Relaxed point defects in MgTa2O6 (P42/mnm)

Each is one defect in a periodic cell, named by the atoms that it adds and removes. Nearby atoms may have rearranged, and its site needn't be the most stable one. Unless it was free, the lattice is the bulk crystal's, which may come from another functional.

V in place of one Mg atom (Mg9O60Ta20V, charge +3), loosely relaxed in r2SCAN:
90
Lattice="0 4.7241 9.1912 9.4482 -4.7241 0 4.7241 9.4482 0" pbc="T T T"
V 9.446 -4.691 0.014
Mg 4.727 4.726 0.012
Mg 9.462 4.707 0.003
O 6.201 6.178 0.001
O 10.903 6.192 0
O 13.29 5.606 1.379
O 5.617 8.565 1.39
Ta 7.01 -2.293 1.526
Ta 7.078 2.378 1.538
Ta 7.156 7.03 1.529
O 5.661 -0.948 1.608
O 10.408 -0.942 1.604
O 8.496 0.95 1.621
O 3.765 0.969 1.592
Ta 11.809 2.335 1.556
Ta 2.386 2.391 1.574
O 10.41 3.75 1.596
O 5.673 3.773 1.615
O 3.76 5.66 1.602
O 8.512 5.679 1.612
O 1.385 1.389 2.947
O 10.919 6.082 2.947
O 3.351 8.059 2.942
O 8.085 -1.465 2.963
Ta 9.438 -0.001 3.014
O 6.127 1.405 2.981
O 10.868 1.405 2.995
O 3.3 3.314 3.001
O 8.051 3.312 2.986
O 6.095 6.187 2.962
O 7.983 8.094 2.957
Ta 4.687 0.057 3.069
Ta 4.74 4.735 3.052
Ta 9.488 4.672 3.068
Ta 4.749 9.425 3.128
O 3.836 0.918 4.613
O 8.55 0.877 4.622
Mg 2.363 2.367 4.616
Mg 7.081 2.359 4.6
O 0.904 3.822 4.627
O 5.609 3.833 4.599
O 10.363 3.812 4.597
O 3.817 5.635 4.59
O 8.574 5.611 4.588
O 13.283 5.614 4.554
Mg 2.363 7.083 4.589
Mg 7.11 7.076 4.591
Mg 11.813 7.079 4.571
O 10.33 8.537 4.575
O 5.64 8.554 4.574
Ta 9.466 -0.02 6.082
Ta 9.44 4.716 6.14
Ta 4.696 4.769 6.119
Ta 9.475 9.402 6.129
O 6.193 1.355 6.231
O 10.828 1.391 6.236
O 8.084 3.261 6.228
O 3.263 3.364 6.235
O 6.129 6.132 6.202
O 10.878 6.132 6.19
O 3.308 8.042 6.183
O 8.05 8.041 6.207
O 12.786 8.051 6.229
Ta 4.731 9.469 6.188
O 6.091 10.909 6.217
O 5.666 3.769 7.578
O 10.417 3.783 7.587
O 3.766 5.697 7.588
O 8.503 5.674 7.574
Ta 2.374 7.115 7.613
Ta 11.787 7.077 7.62
O 5.676 8.497 7.563
O 10.406 8.484 7.598
O 3.766 10.388 7.589
O 8.503 10.406 7.571
Ta 7.021 2.415 7.655
Ta 7.097 7.07 7.651
Ta 7.143 11.773 7.664
O 8.561 0.878 7.796
O 0.893 3.831 7.775
O 3.275 3.257 9.189
O 7.976 3.267 9.188
Mg 9.45 4.718 9.18
Mg 4.705 4.753 9.185
O 1.391 6.13 9.187
O 6.194 6.189 9.189
O 10.945 6.213 9.184
O 3.226 7.954 9.19
O 7.98 7.985 9.189
O 12.779 8.034 9.186

V in place of one Mg atom (Mg9O60Ta20V, charge +1, atomic moments summing to 1.9 μB), loosely relaxed in r2SCAN:
90
Lattice="0 4.7241 9.1912 9.4482 -4.7241 0 4.7241 9.4482 0" pbc="T T T"
Mg 9.447 0 0.002
O 1.426 1.434 0
Mg 9.457 4.715 -0.001
O 6.202 6.181 -0.001
Ta 7.068 -2.343 1.536
Ta 7.09 2.362 1.541
Ta 7.115 7.065 1.538
O 5.666 8.513 1.548
O 5.675 -0.951 1.609
O 10.405 -0.95 1.607
O 3.766 0.959 1.602
O 8.5 0.954 1.616
Ta 11.812 2.349 1.556
Ta 2.368 2.378 1.558
O 5.677 3.769 1.608
O 10.41 3.763 1.603
O 3.77 5.672 1.6
O 8.503 5.678 1.608
O 13.234 5.666 1.556
O 8.055 -1.424 2.983
O 1.404 1.403 2.98
O 6.131 1.407 2.982
O 10.865 1.406 2.988
O 3.309 3.316 2.991
O 8.044 3.317 2.985
Ta 4.737 4.727 3.048
O 6.122 6.149 2.98
O 10.875 6.117 2.975
O 3.328 8.044 2.977
O 8.022 8.056 2.98
Ta 4.711 0.018 3.052
Ta 9.443 -0.005 3.055
Ta 9.467 4.706 3.058
Ta 4.73 9.447 3.055
O 3.835 0.903 4.602
O 8.553 0.893 4.602
Mg 2.365 2.366 4.604
Mg 7.085 2.36 4.594
O 0.9 3.827 4.607
O 5.617 3.828 4.594
O 10.351 3.822 4.596
O 3.825 5.625 4.591
O 8.56 5.619 4.593
O 13.277 5.621 4.581
Mg 2.364 7.085 4.593
Mg 7.091 7.087 4.594
Mg 11.812 7.082 4.582
O 10.342 8.544 4.585
O 5.624 8.555 4.585
Ta 9.452 -0.004 6.133
Ta 4.716 4.742 6.131
Ta 9.434 4.721 6.142
Ta 9.462 9.428 6.131
Ta 4.732 9.46 6.132
O 6.154 1.391 6.207
O 10.847 1.405 6.21
O 3.303 3.329 6.212
O 8.054 3.298 6.207
O 6.133 6.13 6.202
O 10.868 6.131 6.196
O 3.312 8.042 6.199
O 8.046 8.04 6.205
O 12.772 8.045 6.207
O 6.123 10.872 6.205
O 8.51 0.934 7.64
Ta 7.061 2.375 7.649
O 0.943 3.782 7.63
O 5.674 3.769 7.579
O 10.406 3.776 7.587
O 3.766 5.683 7.583
O 8.499 5.68 7.579
Ta 2.367 7.101 7.628
Ta 11.804 7.072 7.627
O 5.676 8.493 7.571
O 10.41 8.489 7.586
O 3.772 10.397 7.58
O 8.502 10.399 7.579
Ta 7.083 7.09 7.65
Ta 7.116 11.792 7.651
O 3.272 3.253 9.189
O 7.975 3.267 9.188
V 0.003 4.725 9.19
Mg 4.72 4.733 9.188
O 6.192 6.187 9.19
O 10.932 6.206 9.188
O 3.244 7.966 9.19
O 7.984 7.985 9.189
O 12.751 8.013 9.188
Mg 4.729 9.448 9.186
O 10.905 10.918 9.19

V in place of one Mg atom (Mg9O60Ta20V, charge -1, atomic moments summing to 3.5 μB), loosely relaxed in r2SCAN:
90
Lattice="0 4.7241 9.1912 9.4482 -4.7241 0 4.7241 9.4482 0" pbc="T T T"
Mg 9.442 -0.002 0.006
O 1.461 1.471 0.001
O 3.266 3.258 0.002
O 7.99 3.257 0.001
Mg 9.458 4.715 0.001
O 6.201 6.179 -0.001
O 10.896 6.204 0.003
Ta 7.067 -2.346 1.545
Ta 11.812 2.35 1.546
Ta 2.36 2.385 1.547
Ta 7.098 2.364 1.542
Ta 7.109 7.065 1.542
O 5.675 -0.937 1.607
O 10.407 -0.935 1.611
O 8.493 0.942 1.615
O 3.77 0.952 1.604
O 5.684 3.778 1.602
O 10.407 3.77 1.605
O 3.766 5.659 1.602
O 8.502 5.661 1.605
O 13.207 5.682 1.581
O 5.698 8.492 1.584
O 8.046 -1.418 2.99
Ta 4.709 0.022 3.048
O 1.404 1.414 2.98
O 6.125 1.417 2.989
O 10.853 1.416 2.991
O 3.318 3.303 2.993
O 8.046 3.304 2.988
Ta 4.735 4.719 3.044
O 6.135 6.144 2.982
O 10.864 6.136 2.986
O 3.327 8.035 2.975
O 8.044 8.039 2.987
Ta 4.729 9.449 3.02
Ta 9.444 0.001 3.071
Ta 9.464 4.71 3.059
O 3.822 0.894 4.597
O 8.549 0.896 4.611
Mg 2.36 2.365 4.596
Mg 7.086 2.362 4.597
O 0.902 3.833 4.61
O 5.624 3.831 4.596
O 10.353 3.821 4.596
O 3.824 5.626 4.591
O 8.552 5.617 4.591
O 13.275 5.615 4.577
Mg 2.365 7.086 4.593
Mg 7.09 7.086 4.59
Mg 11.816 7.083 4.59
O 5.628 8.552 4.576
O 10.354 8.554 4.589
Ta 4.713 4.737 6.128
Ta 9.441 4.728 6.144
Ta 4.733 9.447 6.116
Ta 9.467 9.426 6.139
Ta 9.448 -0.001 6.167
O 6.132 1.409 6.2
O 10.849 1.413 6.212
O 3.312 3.312 6.202
O 8.042 3.303 6.205
O 6.131 6.144 6.199
O 10.859 6.145 6.194
O 3.324 8.032 6.196
O 8.051 8.031 6.198
O 12.772 8.034 6.207
O 6.131 10.866 6.197
O 8.479 0.955 7.603
Ta 7.068 2.382 7.646
O 0.97 3.765 7.606
O 5.675 3.787 7.582
O 10.411 3.788 7.585
O 3.77 5.677 7.582
O 8.493 5.67 7.584
Ta 2.366 7.098 7.641
Ta 7.078 7.084 7.644
Ta 11.816 7.062 7.64
O 5.683 8.506 7.573
O 10.406 8.496 7.583
O 3.769 10.383 7.576
O 8.502 10.384 7.58
Ta 7.11 11.794 7.643
O 3.281 3.243 9.184
O 7.976 3.269 9.188
V 0.002 4.724 9.189
Mg 4.718 4.733 9.186
O 6.187 6.191 9.186
O 10.91 6.19 9.185
O 12.716 7.977 9.186
Mg 4.734 9.45 9.181

V in place of one Mg atom (Mg9O60Ta20V, charge -3, atomic moments summing to 1.9 μB), loosely relaxed in r2SCAN:
90
Lattice="0 4.7241 9.1912 9.4482 -4.7241 0 4.7241 9.4482 0" pbc="T T T"
Mg 9.442 -0.003 0.005
O 1.459 1.475 -0.001
O 3.271 3.259 0.003
O 7.995 3.256 0.001
Mg 9.456 4.717 0.001
O 10.892 6.206 0.001
Ta 7.066 -2.351 1.549
Ta 11.807 2.347 1.55
Ta 2.362 2.38 1.548
Ta 7.093 2.362 1.545
Ta 7.103 7.067 1.546
O 5.676 -0.926 1.604
O 10.41 -0.926 1.609
O 3.766 0.939 1.6
O 8.491 0.93 1.61
O 5.686 3.79 1.599
O 10.408 3.781 1.602
O 3.763 5.648 1.6
O 8.497 5.647 1.604
O 13.201 5.67 1.585
O 5.698 8.501 1.589
O 8.045 -1.428 2.993
Ta 4.711 0.016 3.047
O 1.402 1.427 2.984
O 6.124 1.431 2.992
O 10.851 1.429 2.996
O 3.322 3.292 2.994
O 8.049 3.292 2.989
Ta 4.733 4.718 3.042
O 10.859 6.149 2.991
O 6.133 6.153 2.988
O 3.329 8.022 2.977
O 8.047 8.025 2.989
Ta 4.726 9.449 3.025
Ta 9.441 -0.003 3.064
Ta 9.46 4.711 3.053
O 3.817 0.892 4.599
O 8.544 0.894 4.61
Mg 2.361 2.364 4.596
Mg 7.087 2.363 4.595
O 0.909 3.835 4.607
O 5.63 3.834 4.595
O 10.358 3.824 4.596
O 3.819 5.623 4.591
O 8.546 5.614 4.592
O 13.268 5.613 4.581
Mg 2.364 7.086 4.593
Mg 7.089 7.085 4.592
Mg 11.816 7.084 4.591
O 5.632 8.554 4.577
O 10.359 8.556 4.588
Ta 4.716 4.737 6.134
Ta 9.443 4.729 6.144
Ta 9.466 9.432 6.141
Ta 4.737 9.451 6.124
Ta 9.45 0 6.162
O 6.13 1.423 6.198
O 10.848 1.426 6.211
O 3.317 3.299 6.196
O 8.044 3.294 6.199
O 6.128 6.156 6.198
O 10.855 6.156 6.193
O 3.326 8.018 6.191
O 8.053 8.016 6.195
O 12.775 8.022 6.203
O 6.132 10.876 6.194
O 8.478 0.947 7.598
Ta 7.074 2.381 7.64
O 0.975 3.777 7.601
O 5.68 3.8 7.583
O 10.414 3.8 7.587
O 3.768 5.666 7.585
O 8.491 5.658 7.588
Ta 2.37 7.101 7.637
Ta 7.084 7.085 7.642
Ta 11.815 7.067 7.639
O 5.686 8.518 7.577
O 10.411 8.509 7.587
O 3.767 10.375 7.578
O 8.501 10.373 7.583
Ta 7.111 11.799 7.639
O 3.285 3.242 9.185
O 7.979 3.267 9.189
V 0.002 4.724 9.189
Mg 4.721 4.731 9.187
O 6.182 6.192 9.186
O 10.906 6.189 9.184
O 12.718 7.973 9.188
Mg 4.734 9.451 9.182
O 6.197 10.905 9.189

V in place of one Mg atom (Mg9O60Ta20V, charge -2, atomic moments summing to 2.7 μB), loosely relaxed in r2SCAN:
90
Lattice="0 4.7241 9.1912 9.4482 -4.7241 0 4.7241 9.4482 0" pbc="T T T"
O 3.278 -1.485 0.006
O 7.973 -1.46 0.008
Mg 4.714 0.006 0.007
Mg 9.437 -0.004 0.015
O 1.452 1.472 0.007
O 6.178 1.467 0.006
O 10.903 1.464 0.004
O 12.711 3.247 0.006
O 3.264 3.253 0.008
O 7.988 3.251 0.009
Mg 4.729 4.722 0
Mg 9.452 4.712 0.008
O 6.193 6.177 0.008
O 10.887 6.202 0.009
V 4.72 9.444 0.009
Ta 7.063 -2.351 1.555
O 5.673 -0.93 1.614
O 10.405 -0.934 1.62
O 3.758 0.941 1.613
O 8.483 0.931 1.622
Ta 11.803 2.347 1.559
Ta 2.361 2.377 1.554
Ta 7.083 2.355 1.558
O 5.68 3.782 1.611
O 10.404 3.775 1.613
O 3.759 5.65 1.609
O 8.491 5.647 1.612
O 13.195 5.668 1.591
Ta 7.097 7.064 1.552
O 5.695 8.494 1.597
O 8.044 -1.43 3
O 1.393 1.421 2.989
O 6.119 1.425 3
O 10.847 1.422 3.003
O 3.318 3.296 3.004
O 8.042 3.295 2.999
O 6.123 6.145 2.998
O 10.85 6.142 2.998
O 3.324 8.022 2.987
O 8.041 8.021 2.997
Ta 4.722 9.448 3.034
Ta 4.707 0.006 3.058
Ta 9.439 -0.006 3.076
Ta 4.724 4.718 3.055
Ta 9.453 4.709 3.062
O 3.813 0.889 4.609
O 8.539 0.889 4.617
Mg 2.356 2.361 4.604
Mg 7.082 2.357 4.606
O 0.901 3.829 4.615
O 5.624 3.831 4.603
O 10.351 3.823 4.607
O 3.814 5.617 4.6
O 8.54 5.61 4.603
O 13.265 5.611 4.591
Mg 2.36 7.083 4.602
Mg 7.082 7.084 4.601
Mg 11.81 7.082 4.601
O 5.627 8.554 4.589
O 10.352 8.553 4.599
Ta 4.717 4.732 6.145
Ta 4.728 9.447 6.131
Ta 9.458 9.433 6.148
Ta 9.443 -0.004 6.169
O 6.122 1.419 6.209
O 10.843 1.421 6.221
O 3.316 3.3 6.209
O 8.042 3.295 6.21
Ta 9.438 4.723 6.151
O 6.123 6.148 6.207
O 10.847 6.146 6.201
O 3.32 8.02 6.201
O 8.045 8.018 6.206
O 12.771 8.019 6.217
O 6.123 10.871 6.205
O 8.472 0.945 7.608
O 0.97 3.771 7.613
O 5.674 3.794 7.593
O 10.408 3.794 7.596
O 3.762 5.666 7.593
O 8.484 5.661 7.596
Ta 2.363 7.096 7.644
Ta 11.806 7.063 7.649
O 5.682 8.509 7.585
O 10.406 8.501 7.593
O 3.761 10.374 7.585
O 8.492 10.373 7.592
Ta 7.068 2.373 7.656
Ta 7.082 7.087 7.654
Ta 7.103 11.797 7.65

V in place of one Mg atom (Mg9O60Ta20V, atomic moments summing to 2.7 μB), loosely relaxed in r2SCAN:
90
Lattice="0 4.7241 9.1912 9.4482 -4.7241 0 4.7241 9.4482 0" pbc="T T T"
Mg 9.443 -0.001 0.006
O 10.899 6.201 0
Ta 7.074 -2.346 1.541
Ta 2.363 2.378 1.546
Ta 7.095 2.358 1.544
Ta 11.812 2.351 1.545
Ta 7.11 7.071 1.538
O 5.673 -0.945 1.607
O 10.406 -0.942 1.613
O 3.77 0.959 1.606
O 8.497 0.954 1.618
O 5.68 3.768 1.605
O 10.405 3.763 1.606
O 3.77 5.667 1.603
O 8.507 5.67 1.606
O 13.21 5.687 1.581
O 5.696 8.486 1.582
O 8.045 -1.411 2.988
O 1.406 1.408 2.975
O 6.133 1.41 2.986
O 10.861 1.407 2.991
O 3.316 3.316 2.992
O 8.042 3.316 2.988
Ta 4.736 4.722 3.047
O 6.134 6.133 2.982
O 10.863 6.129 2.984
O 3.323 8.04 2.974
O 8.04 8.041 2.987
Ta 4.73 9.446 3.019
Ta 4.714 0.013 3.051
Ta 9.449 -0.002 3.076
Ta 9.462 4.714 3.056
O 3.828 0.898 4.598
O 8.554 0.897 4.609
Mg 2.362 2.364 4.596
Mg 7.089 2.36 4.597
O 0.897 3.826 4.609
O 5.621 3.827 4.595
O 10.35 3.822 4.598
O 3.827 5.625 4.589
O 8.556 5.62 4.592
O 13.28 5.622 4.578
Mg 2.364 7.086 4.593
Mg 7.088 7.087 4.591
Mg 11.815 7.083 4.59
O 10.349 8.549 4.589
O 5.623 8.551 4.578
Ta 4.717 4.734 6.132
Ta 9.438 4.726 6.141
Ta 9.461 9.434 6.134
Ta 4.728 9.453 6.111
Ta 9.449 0 6.168
O 6.137 1.406 6.201
O 10.853 1.408 6.213
O 3.314 3.319 6.203
O 8.042 3.315 6.205
O 6.135 6.131 6.199
O 10.861 6.132 6.194
O 3.316 8.041 6.196
O 8.044 8.038 6.201
O 12.771 8.039 6.212
O 6.132 10.859 6.199
O 8.48 0.961 7.604
Ta 7.066 2.373 7.649
O 0.967 3.76 7.606
O 5.67 3.777 7.581
O 10.406 3.781 7.584
O 3.772 5.684 7.581
O 8.496 5.681 7.582
Ta 2.365 7.098 7.641
Ta 7.081 7.092 7.645
Ta 11.812 7.069 7.64
O 5.679 8.494 7.569
O 10.406 8.489 7.582
O 3.771 10.39 7.574
O 8.504 10.392 7.581
Ta 7.105 11.794 7.647
O 3.278 3.247 9.187
O 7.971 3.273 9.189
V 0.002 4.724 9.189
Mg 4.718 4.734 9.188
O 1.461 6.197 9.19
O 6.19 6.189 9.19
O 10.914 6.189 9.189
O 3.262 7.983 9.189
O 7.986 7.983 9.189
O 12.716 7.975 9.188
Mg 4.734 9.45 9.181
Mg 9.459 9.438 9.19
O 6.205 10.898 9.189

V in place of one Mg atom (Mg9O60Ta20V, charge +2, atomic moments summing to 1 μB), loosely relaxed in r2SCAN:
90
Lattice="0 4.7241 9.1912 9.4482 -4.7241 0 4.7241 9.4482 0" pbc="T T T"
V 0.006 0.013 0.002
O 6.194 1.462 -0.001
O 3.218 3.217 0.001
Mg 4.723 4.72 0.003
Mg 9.454 4.714 0
O 6.199 6.183 0.001
Ta 7.052 -2.334 1.526
Ta 7.085 2.372 1.537
O 13.262 5.635 1.495
Ta 7.126 7.064 1.536
O 5.643 8.536 1.502
O 5.675 -0.957 1.611
O 10.405 -0.952 1.599
O 3.76 0.956 1.596
O 8.502 0.954 1.616
Ta 11.809 2.346 1.569
Ta 2.379 2.379 1.584
O 5.672 3.77 1.611
O 10.415 3.763 1.597
O 3.768 5.672 1.598
O 8.502 5.684 1.613
O 8.07 -1.445 2.973
Ta 9.437 -0.011 3.033
O 1.395 1.4 2.979
O 6.128 1.406 2.978
O 10.871 1.406 2.983
O 3.303 3.313 2.991
O 8.047 3.316 2.984
O 10.896 6.101 2.963
O 6.111 6.166 2.976
O 3.334 8.048 2.973
O 8.005 8.072 2.973
Ta 4.71 0.028 3.057
Ta 4.744 4.74 3.051
Ta 9.471 4.699 3.057
Ta 4.728 9.445 3.088
O 3.839 0.909 4.606
O 8.55 0.888 4.599
Mg 2.365 2.366 4.614
Mg 7.082 2.359 4.593
O 0.904 3.829 4.61
O 5.611 3.829 4.594
O 10.356 3.821 4.596
O 3.821 5.626 4.59
O 8.567 5.618 4.593
O 13.274 5.618 4.579
Mg 2.363 7.084 4.59
Mg 7.098 7.087 4.596
Mg 11.811 7.081 4.574
O 10.336 8.539 4.581
O 5.627 8.557 4.586
Ta 9.455 -0.005 6.103
Ta 4.708 4.746 6.131
Ta 9.435 4.711 6.138
Ta 9.464 9.422 6.13
O 6.171 1.375 6.214
O 10.84 1.401 6.213
O 3.284 3.344 6.223
O 8.067 3.281 6.213
O 6.129 6.131 6.203
O 10.874 6.133 6.2
O 3.306 8.039 6.198
O 8.047 8.042 6.209
O 12.778 8.048 6.206
Ta 4.738 9.467 6.158
O 6.109 10.89 6.212
O 5.674 3.765 7.576
O 10.408 3.774 7.591
O 3.761 5.684 7.589
O 8.503 5.678 7.576
Ta 2.372 7.106 7.609
Ta 11.798 7.078 7.608
O 5.672 8.493 7.571
O 10.415 8.492 7.592
O 3.771 10.398 7.588
O 8.501 10.405 7.576
O 8.533 0.91 7.689
Ta 7.052 2.384 7.651
O 0.916 3.807 7.681
Ta 7.09 7.077 7.65
Ta 7.123 11.787 7.662
O 3.27 3.259 9.19
O 7.978 3.264 9.186
Mg 4.72 4.736 9.188
Mg 9.454 4.727 9.185
O 1.372 6.101 9.189
O 10.956 6.228 9.185
O 7.981 7.987 9.188
O 12.803 8.062 9.187
O 10.906 10.914 9.188

V in place of one Mg atom (Mg9O60Ta20V, charge +3), loosely relaxed in HSE06:
90
Lattice="0 4.7241 9.1912 9.4482 -4.7241 0 4.7241 9.4482 0" pbc="T T T"
V 9.447 -4.683 0.016
O 3.211 3.216 0
Mg 4.725 4.724 0.012
Mg 9.463 4.706 0.003
O 6.213 6.177 0.001
O 10.908 6.201 0
O 13.297 5.597 1.36
O 5.61 8.571 1.378
Ta 7.004 -2.288 1.524
Ta 7.078 2.379 1.536
Ta 7.155 7.031 1.526
O 5.659 -0.951 1.615
O 10.405 -0.942 1.617
O 3.757 0.97 1.605
O 8.495 0.951 1.634
Ta 11.813 2.34 1.553
Ta 2.379 2.389 1.575
O 5.675 3.769 1.624
O 10.413 3.751 1.605
O 3.758 5.662 1.613
O 8.508 5.685 1.62
O 1.375 1.39 2.937
O 10.914 6.083 2.934
O 3.35 8.062 2.933
O 7.983 8.095 2.945
O 8.084 -1.461 2.953
Ta 9.437 0.002 3.019
O 6.126 1.399 2.97
O 10.863 1.408 2.981
O 3.299 3.314 2.988
O 8.054 3.315 2.974
O 6.092 6.184 2.951
Ta 4.685 0.058 3.07
Ta 4.741 4.735 3.052
Ta 9.488 4.673 3.068
Ta 4.749 9.422 3.122
O 13.289 5.604 4.549
O 3.84 0.909 4.612
O 8.557 0.868 4.631
Mg 2.364 2.368 4.617
Mg 7.083 2.359 4.601
O 0.901 3.829 4.631
O 5.604 3.84 4.598
O 10.355 3.82 4.596
O 3.825 5.628 4.59
O 8.579 5.605 4.589
Mg 2.362 7.083 4.588
Mg 7.111 7.075 4.591
Mg 11.813 7.077 4.57
O 10.325 8.547 4.577
O 5.636 8.559 4.566
Ta 9.471 -0.024 6.09
Ta 9.441 4.718 6.14
Ta 4.695 4.769 6.119
Ta 9.476 9.403 6.13
O 6.193 1.354 6.243
O 10.829 1.388 6.245
O 8.088 3.264 6.24
O 3.269 3.364 6.246
O 6.126 6.129 6.214
O 10.88 6.132 6.205
O 3.311 8.039 6.196
O 8.051 8.047 6.219
O 12.795 8.049 6.239
Ta 4.732 9.467 6.184
O 6.092 10.904 6.226
O 5.669 3.765 7.572
O 10.418 3.78 7.577
O 3.764 5.696 7.578
O 8.5 5.678 7.564
Ta 2.371 7.112 7.612
Ta 11.795 7.081 7.621
O 5.676 8.495 7.551
O 10.413 8.483 7.586
O 3.768 10.386 7.576
O 8.503 10.412 7.564
Ta 7.02 2.418 7.657
Ta 7.096 7.069 7.652
Ta 7.143 11.772 7.666
O 8.571 0.87 7.81
O 0.89 3.836 7.785
O 3.27 3.25 9.188
O 7.965 3.268 9.189
Mg 9.452 4.72 9.18
Mg 4.701 4.756 9.185
O 1.385 6.123 9.187
O 6.202 6.194 9.19
O 10.958 6.224 9.183
O 7.971 7.981 9.189
O 12.783 8.036 9.185

V in place of one Mg atom (Mg9O60Ta20V, charge +2, atomic moments summing to 1 μB), loosely relaxed in HSE06:
90
Lattice="0 4.7241 9.1912 9.4482 -4.7241 0 4.7241 9.4482 0" pbc="T T T"
O 3.263 -1.47 -0.001
V 0.007 0.013 0.003
O 6.204 1.467 -0.001
O 3.206 3.204 0.001
Mg 4.72 4.719 0.006
Mg 9.454 4.714 0
O 6.205 6.186 0.002
Ta 7.055 -2.337 1.524
Ta 7.086 2.372 1.539
O 13.264 5.634 1.49
Ta 7.121 7.067 1.535
O 5.638 8.537 1.497
O 5.678 -0.963 1.619
O 10.406 -0.952 1.607
O 3.755 0.955 1.607
O 8.501 0.956 1.622
Ta 2.371 2.372 1.581
Ta 11.814 2.353 1.565
O 5.674 3.765 1.622
O 10.415 3.764 1.607
O 3.765 5.674 1.611
O 8.498 5.69 1.62
O 8.071 -1.442 2.964
Ta 9.435 -0.011 3.026
O 1.389 1.401 2.971
O 6.128 1.399 2.969
O 10.867 1.409 2.969
O 3.301 3.313 2.976
O 8.052 3.319 2.974
O 10.892 6.102 2.952
O 6.108 6.162 2.967
O 3.333 8.052 2.966
O 8.006 8.073 2.963
Ta 4.709 0.026 3.057
Ta 4.745 4.739 3.052
Ta 9.47 4.701 3.058
Ta 4.726 9.445 3.078
O 3.843 0.901 4.603
O 8.56 0.878 4.603
Mg 2.364 2.368 4.614
Mg 7.083 2.358 4.593
O 0.896 3.841 4.611
O 5.607 3.833 4.594
O 10.347 3.828 4.595
O 3.829 5.618 4.591
O 8.571 5.614 4.594
O 13.282 5.606 4.577
Mg 2.363 7.084 4.59
Mg 7.096 7.088 4.596
Mg 11.812 7.08 4.574
O 10.332 8.548 4.584
O 5.618 8.567 4.582
Ta 9.455 -0.005 6.114
Ta 4.709 4.744 6.13
Ta 9.434 4.713 6.137
Ta 9.466 9.425 6.13
O 6.171 1.374 6.224
O 10.842 1.396 6.22
O 3.287 3.345 6.234
O 8.07 3.285 6.221
O 6.125 6.128 6.213
O 10.876 6.133 6.214
O 3.31 8.036 6.213
O 8.048 8.049 6.219
O 12.785 8.047 6.214
Ta 4.741 9.467 6.163
O 6.107 10.888 6.221
O 5.679 3.758 7.568
O 10.411 3.772 7.577
O 3.761 5.682 7.579
O 8.501 5.682 7.565
Ta 2.367 7.098 7.613
Ta 7.089 7.077 7.648
Ta 11.806 7.084 7.612
O 5.673 8.49 7.564
O 10.42 8.493 7.581
O 3.77 10.398 7.579
O 8.498 10.412 7.567
O 8.539 0.909 7.694
Ta 7.057 2.38 7.653
O 0.915 3.81 7.689
Ta 7.12 11.788 7.664
O 7.972 3.262 9.186
Mg 4.72 4.737 9.188
Mg 9.457 4.728 9.182
O 1.366 6.095 9.189
O 10.967 6.24 9.185
O 7.971 7.981 9.188
O 12.807 8.068 9.188
O 10.913 10.919 9.188

V in place of one Mg atom (Mg9O60Ta20V, charge +1, atomic moments summing to 1.9 μB), loosely relaxed in HSE06:
90
Lattice="0 4.7241 9.1912 9.4482 -4.7241 0 4.7241 9.4482 0" pbc="T T T"
O 6.202 1.469 -0.001
O 3.234 3.233 -0.001
O 6.205 6.187 0
Ta 7.068 -2.343 1.534
Ta 7.091 2.362 1.543
Ta 7.114 7.065 1.538
O 5.677 -0.958 1.618
O 10.406 -0.952 1.613
O 3.761 0.958 1.612
O 8.498 0.956 1.62
Ta 2.365 2.374 1.559
Ta 11.812 2.352 1.557
O 5.68 3.766 1.619
O 10.41 3.764 1.611
O 3.766 5.676 1.614
O 8.499 5.683 1.616
O 13.234 5.667 1.561
O 5.665 8.51 1.555
O 8.055 -1.422 2.973
Ta 9.441 -0.005 3.047
O 1.399 1.403 2.971
O 6.13 1.402 2.973
O 10.859 1.406 2.977
O 3.31 3.318 2.978
O 8.049 3.319 2.975
Ta 4.738 4.725 3.049
O 6.121 6.145 2.97
O 10.871 6.117 2.964
O 3.327 8.048 2.968
O 8.024 8.057 2.97
Ta 4.712 0.016 3.052
Ta 9.465 4.708 3.058
Ta 4.728 9.448 3.053
O 3.839 0.895 4.599
O 8.559 0.884 4.601
Mg 2.365 2.367 4.602
Mg 7.086 2.36 4.594
O 0.893 3.838 4.604
O 5.612 3.833 4.594
O 10.342 3.829 4.595
O 3.834 5.618 4.593
O 8.564 5.614 4.593
O 13.285 5.61 4.584
Mg 2.364 7.085 4.593
Mg 7.091 7.088 4.594
Mg 11.812 7.082 4.583
O 5.617 8.564 4.586
O 10.337 8.553 4.588
Ta 9.453 -0.004 6.134
Ta 4.717 4.74 6.132
Ta 9.434 4.722 6.14
Ta 9.463 9.429 6.131
Ta 4.734 9.46 6.14
O 6.152 1.391 6.217
O 10.849 1.4 6.219
O 3.306 3.33 6.222
O 8.055 3.303 6.217
O 6.128 6.129 6.212
O 10.866 6.13 6.208
O 3.318 8.041 6.21
O 8.046 8.046 6.214
O 12.778 8.045 6.216
O 6.122 10.87 6.214
O 8.512 0.937 7.632
Ta 7.062 2.376 7.649
O 0.943 3.781 7.625
O 5.678 3.764 7.571
O 10.41 3.772 7.573
O 3.766 5.683 7.576
O 8.496 5.683 7.567
Ta 2.366 7.097 7.628
Ta 7.083 7.089 7.648
Ta 11.808 7.075 7.626
O 5.678 8.492 7.566
O 10.416 8.49 7.576
O 3.77 10.4 7.574
O 8.5 10.405 7.57
Ta 7.115 11.792 7.653
O 3.26 3.252 9.189
O 7.972 3.26 9.188
V 0.003 4.725 9.189
Mg 4.721 4.732 9.188
Mg 9.45 4.726 9.188
O 1.429 6.163 9.19
O 10.942 6.215 9.187
O 7.974 7.979 9.188
O 12.748 8.009 9.189
Mg 4.726 9.447 9.19
Mg 9.455 9.439 9.19
O 10.917 10.919 9.189
